Relaxed structures from a DFT study of the reaction O-AlMe(OiPr)* + H → O-Al(OiPr)(CH2)* + H2 (hydrogen abstraction by a radical; following O-H* + AlMe2(OiPr) → O-AlMe(OiPr)* + CH4; the grafted Al is bonded to one O and one OH of the surface) on α-cristobalite SiO2(101) with 4.9 single silanols per nm²

They can include metastable forms and reference structures, such as a clean host or a free molecule. Learned potentials proposed many of the starting structures, and made any amorphous part.

A slab (AlC4H24O65Si32, net moment 1 μB), relaxed in r2SCAN+rVV10 with the first 40 atoms held:
126
Lattice="12.8567 0 0 -2.0524 12.6918 0 0 0 25" pbc="T T F"
H 7.08 2.814 6
H 3.353 5.987 6
H -0.375 9.16 6
H 8.755 12.333 6
H 1.73 0.184 6.474
H 10.859 3.357 6.474
H 7.132 6.53 6.474
H 3.405 9.703 6.474
O 5.86 1.102 7.332
O 2.133 4.275 7.332
O 11.262 7.448 7.332
O 7.535 10.621 7.332
Si 6.589 2.542 7.355
Si 2.862 5.715 7.355
Si -0.866 8.888 7.355
Si 8.264 12.061 7.355
Si 2.254 0.294 7.843
O 9.266 0.518 7.774
Si 11.383 3.467 7.843
O 5.539 3.691 7.774
Si 7.656 6.64 7.843
O 1.812 6.864 7.774
Si 3.929 9.813 7.843
O 10.942 10.037 7.774
O 0 2.816 7.898
O 9.129 5.989 7.898
O 5.402 9.162 7.898
O 1.675 12.335 7.898
Si 5.232 0.017 8.345
O 2.383 1.84 8.29
Si 1.505 3.19 8.345
O 11.512 5.013 8.29
Si 10.634 6.363 8.345
O 7.785 8.186 8.29
Si 6.907 9.536 8.345
O 4.058 11.358 8.29
O 7.806 2.577 8.414
O 4.078 5.75 8.414
O 0.351 8.923 8.414
O 9.48 12.096 8.414
Si 9.106 1.719 8.855
O 10.407 2.675 8.865
Si 5.378 4.894 8.855
O 6.68 5.85 8.862
Si 1.65 8.063 8.851
O 2.952 9.02 8.863
Si 10.782 11.237 8.856
O -0.777 12.197 8.862
O 5.217 0.676 9.817
O 1.517 3.836 9.82
O 10.644 7.001 9.826
O 6.933 10.191 9.819
O 1.458 7.461 10.335
O 8.927 1.147 10.362
O 5.199 4.341 10.362
O 10.61 10.652 10.352
O 5.452 8.533 11.211
Si 4.52 0.472 11.257
O 0.034 2.21 11.253
Si 0.832 3.621 11.261
O 9.174 5.364 11.264
Si 9.967 6.778 11.268
Si 6.254 9.936 11.25
O 1.683 11.754 11.262
O 3.554 1.707 11.613
O -0.18 4.844 11.569
O 8.956 7.997 11.588
O 5.225 11.144 11.583
Si 9.396 1.371 11.899
Si 5.645 4.57 11.903
Si 1.921 7.722 11.866
Si 11.077 10.884 11.89
O 3.392 7.112 12.138
O 10.86 0.778 12.191
O 7.11 3.954 12.183
O 2.05 9.294 12.169
O -0.319 10.279 12.185
O -1.678 12.459 12.222
O 5.735 0.486 12.343
O 9.471 2.933 12.278
O 5.778 6.14 12.273
Si 12.42 1.148 12.393
O 1.977 3.656 12.396
Si 8.66 4.324 12.404
O 11.121 6.807 12.401
Si 4.932 7.509 12.366
O 7.397 9.97 12.392
Si 1.237 10.677 12.411
Si -0.401 5.951 12.734
Si 8.733 9.116 12.741
Si 4.987 12.312 12.658
O 8.332 0.558 12.837
Si 3.304 2.81 12.79
O 4.574 3.82 12.846
O 0.863 6.956 12.825
O 9.995 10.119 12.828
O 5.158 8.247 13.808
O 1.605 11.271 13.836
O -0.164 1.799 13.858
O 8.911 4.993 13.869
O -0.743 5.218 14.148
O 4.562 11.54 14.098
H 0.754 1.765 14.171
O 2.964 2.133 14.205
H 9.824 4.958 14.187
H 6.047 8.161 14.179
O 8.379 8.397 14.158
H 4.949 10.66 14.244
H -0.293 4.389 14.345
H 8.787 7.545 14.344
H 3.653 1.56 14.665
H 7.059 1.951 14.833
Al 2.809 11.651 15.01
H 5.772 3.131 15.107
O 4.775 0.66 15.344
C 6.42 2.401 15.595
C 5.586 1.349 16.304
H 7.06 2.929 16.305
C 3.093 10.396 16.442
H 2.609 9.423 16.493
H 6.261 0.621 16.779
H 4.001 2.666 16.916
H 3.722 10.564 17.315
C 4.688 1.949 17.37
H 4.101 1.171 17.859
H 5.278 2.469 18.127
